Relaxed structures from a DFT study of these cases:
- the reaction Al* + CO(g) → Al(CO)* at a top Al atom (originally bonded to 5 F) on α-AlF3(11-20)
- the reaction Al(CO)* + 3 F* → Al vacancy + AlF3(CO)(g) at a top Al atom (originally bonded to 5 F) on α-AlF3(11-20)
- the reaction Al* + 3 F* → Al vacancy + AlF3(g) at a top Al atom (originally bonded to 5 F) on α-AlF3(11-20)
- the reaction Al* + 3 F* + CO(g) → Al vacancy + AlF3(CO)(g) at a top Al atom (originally bonded to 5 F) on α-AlF3(11-20)
- the vacancy left by removing a top Al atom (originally bonded to 5 F) and 3 F on α-AlF3(11-20)
- the etch reaction AlF3(s) + CO(g) → AlF3(CO)(g) of bulk AlF3 (R-3c)
- a top Al atom (originally bonded to 5 F) carrying 1 CO on α-AlF3(11-20)

They can include metastable forms and reference structures, such as a clean host or a free molecule. Learned potentials proposed many of the starting structures, and made any amorphous part.

A slab (Al32CF96O), relaxed in r2SCAN+rVV10 with the first 20 atoms held:
130
Lattice="11.8504 0 0 4.3882 11.694 0 0 0 30" pbc="T T F"
F 0.965 1.328 6.005
F 8.915 1.521 6.021
F 5.028 4.251 6.005
F 12.96 4.435 6.013
F 9.062 7.156 6.022
F 5.164 7.356 6.008
F 13.143 10.1 6.006
F 9.213 10.267 6
F 6.961 2.878 6.901
F 11.018 5.801 6.902
F 15.077 8.724 6.902
F 7.287 11.648 6.902
Al 1.901 1.391 7.354
Al 7.961 1.445 7.357
Al 5.964 4.315 7.354
Al 12.016 4.366 7.356
Al 10.017 7.234 7.358
Al 4.225 7.288 7.354
Al 8.283 10.21 7.353
Al 14.081 10.161 7.354
F 12.884 2.877 7.973
F 5.096 5.802 7.972
F 9.154 8.725 7.973
F 13.212 11.648 7.973
F 6.496 0.766 8.134
F 3.365 2.064 8.136
F 10.55 3.686 8.125
F 7.427 4.992 8.135
F 2.758 6.607 8.114
F 11.483 7.917 8.128
F 6.823 9.534 8.142
F 15.544 10.839 8.134
F 12.605 5.259 8.75
F 1.315 0.501 8.76
F 8.545 2.332 8.763
F 5.379 3.422 8.757
F 9.437 6.348 8.766
F 4.81 8.181 8.755
F 13.493 9.273 8.758
F 8.875 11.102 8.754
F 10.857 1.416 9.238
F 3.073 4.336 9.221
F 7.122 7.262 9.243
F 11.185 10.19 9.236
Al 3.954 2.852 9.666
Al 9.974 2.908 9.665
Al 8.011 5.774 9.669
Al 14.034 5.829 9.651
Al 6.228 8.746 9.677
Al 12.069 8.697 9.663
Al 16.131 11.622 9.669
Al 10.296 11.675 9.667
F 4.929 1.415 10.125
F 8.991 4.34 10.126
F 13.049 7.262 10.116
F 5.254 10.187 10.13
F 7.311 0.609 10.583
F 2.556 2.229 10.595
F 11.386 3.533 10.56
F 6.608 5.149 10.585
F 3.59 6.454 10.551
F 10.659 8.086 10.574
F 7.633 9.376 10.589
F 14.723 11.002 10.582
F 13.421 4.973 11.117
F 0.519 0.764 11.161
F 9.349 2.067 11.152
F 4.577 3.682 11.158
F 8.63 6.611 11.158
F 5.593 7.906 11.153
F 12.686 9.536 11.153
F 9.666 10.838 11.156
F 6.963 2.883 11.615
F 11.02 5.814 11.562
F 15.065 8.726 11.6
F 7.29 11.655 11.634
Al 12.015 4.393 12.042
Al 1.919 1.399 12.075
Al 7.943 1.447 12.063
Al 5.98 4.318 12.067
Al 10.045 7.234 12.054
Al 4.171 7.273 12.068
Al 8.262 10.207 12.072
Al 14.094 10.157 12.06
F 12.876 2.885 12.497
F 5.077 5.791 12.494
F 9.155 8.719 12.498
F 13.209 11.648 12.495
F 10.566 3.814 12.918
F 2.73 6.679 12.919
F 6.523 0.874 12.985
F 3.322 1.964 13.032
F 7.395 4.883 13.002
F 11.47 7.796 12.974
F 6.844 9.632 12.99
F 15.506 10.737 12.989
F 12.594 5.209 13.527
F 1.331 0.614 13.615
F 8.538 2.235 13.595
F 5.404 3.526 13.605
F 9.46 6.449 13.594
F 4.772 8.086 13.569
F 13.514 9.38 13.601
F 8.857 10.984 13.607
F 10.839 1.411 13.751
F 3.033 4.299 13.835
F 7.1 7.241 13.777
F 11.189 10.177 13.752
Al 10.024 2.929 14.328
Al 3.971 2.856 14.408
Al 2.23 5.831 14.439
Al 8.01 5.781 14.388
Al 6.223 8.731 14.375
Al 12.056 8.688 14.37
Al 16.114 11.625 14.38
Al 10.323 11.657 14.372
F 4.93 1.393 14.837
F 9.009 4.325 14.828
F 5.226 10.174 14.829
F 13.074 7.287 14.867
F 3.56 6.261 15.367
F 11.095 3.102 15.579
F 6.863 0.021 15.729
F 11.106 8.62 15.713
F 7.16 8.821 15.725
F 7.19 5.759 15.81
F 15.273 11.675 15.793
F 3.223 2.916 15.882
C 13.302 4.885 16.244
O 13.018 4.582 17.281

A slab (Al32CF96O), relaxed in r2SCAN+rVV10 with the first 20 atoms held:
130
Lattice="11.8504 0 0 4.3882 11.694 0 0 0 30" pbc="T T F"
F 0.965 1.328 6.005
F 8.915 1.521 6.021
F 5.028 4.251 6.005
F 12.96 4.435 6.013
F 9.062 7.156 6.022
F 5.164 7.356 6.008
F 13.143 10.1 6.006
F 9.213 10.267 6
F 6.961 2.878 6.901
F 11.018 5.801 6.902
F 15.077 8.724 6.902
F 7.287 11.648 6.902
Al 1.901 1.391 7.354
Al 7.961 1.445 7.357
Al 5.964 4.315 7.354
Al 12.016 4.366 7.356
Al 10.017 7.234 7.358
Al 4.225 7.288 7.354
Al 8.283 10.21 7.353
Al 14.081 10.161 7.354
F 12.883 2.877 7.974
F 5.094 5.801 7.973
F 9.153 8.725 7.973
F 13.211 11.648 7.973
F 6.494 0.763 8.125
F 3.36 2.059 8.149
F 10.551 3.685 8.131
F 7.432 5.006 8.111
F 2.767 6.613 8.141
F 11.485 7.915 8.124
F 15.544 10.84 8.141
F 6.822 9.541 8.154
F 12.602 5.261 8.747
F 1.317 0.504 8.763
F 8.538 2.33 8.764
F 5.376 3.42 8.753
F 9.442 6.349 8.764
F 4.806 8.178 8.764
F 13.493 9.269 8.755
F 8.873 11.103 8.754
F 10.855 1.414 9.246
F 3.068 4.334 9.225
F 7.12 7.277 9.242
F 11.18 10.182 9.226
Al 3.954 2.85 9.671
Al 9.962 2.905 9.664
Al 8.012 5.785 9.653
Al 14.025 5.821 9.665
Al 6.219 8.749 9.69
Al 12.069 8.695 9.66
Al 16.138 11.629 9.682
Al 10.299 11.671 9.659
F 4.94 1.416 10.123
F 8.979 4.342 10.117
F 13.046 7.261 10.121
F 5.253 10.189 10.141
F 6.586 5.157 10.524
F 7.324 0.586 10.567
F 2.579 2.238 10.639
F 11.363 3.515 10.579
F 3.563 6.424 10.618
F 10.662 8.08 10.569
F 7.617 9.395 10.607
F 14.731 10.982 10.578
F 4.582 3.694 11.147
F 13.39 4.962 11.11
F 8.618 6.631 11.141
F 12.688 9.539 11.147
F 0.549 0.773 11.17
F 9.351 2.066 11.153
F 5.571 7.911 11.176
F 9.673 10.839 11.151
F 6.974 2.868 11.537
F 10.97 5.786 11.542
F 2.939 0 11.694
F 15.038 8.676 11.655
Al 7.937 1.439 12.044
Al 6.016 4.312 12.006
Al 11.977 4.382 12.042
Al 1.934 1.426 12.129
Al 4.17 7.242 12.116
Al 10.044 7.23 12.05
Al 8.279 10.217 12.078
Al 14.095 10.151 12.059
F 12.873 2.905 12.515
F 5.132 5.783 12.505
F 9.171 8.725 12.488
F 13.22 11.654 12.488
F 7.468 4.897 12.863
F 15.54 10.725 12.937
F 6.509 0.874 12.961
F 10.583 3.8 13.015
F 11.49 7.78 12.958
F 6.86 9.656 13.011
F 2.826 6.632 13.11
F 3.289 2.029 13.155
F 5.501 3.494 13.528
F 12.558 5.272 13.453
F 1.308 0.629 13.641
F 8.493 2.244 13.577
F 9.462 6.444 13.58
F 4.795 8.048 13.637
F 13.519 9.401 13.6
F 8.877 10.953 13.626
F 7.18 7.309 13.744
F 11.211 10.184 13.729
F 10.836 1.418 13.763
F 3.097 4.338 13.927
Al 7.968 5.763 14.309
Al 9.939 2.899 14.39
Al 6.244 8.75 14.383
Al 12.06 8.688 14.357
Al 16.069 11.611 14.358
Al 10.342 11.654 14.364
Al 4.12 2.933 14.464
Al 13.915 5.731 14.54
F 4.91 1.353 14.837
F 8.967 4.368 14.829
F 5.264 10.204 14.821
F 13.142 7.354 14.891
F 6.829 5.58 15.495
F 11.031 8.584 15.639
F 6.898 0.024 15.708
F 15.078 11.442 15.659
F 10.687 2.797 15.844
F 6.978 8.656 15.85
F 13.341 4.953 15.894
C 3.686 6.288 15.916
F 4.052 3.405 16.039
O 4.332 6.523 16.796
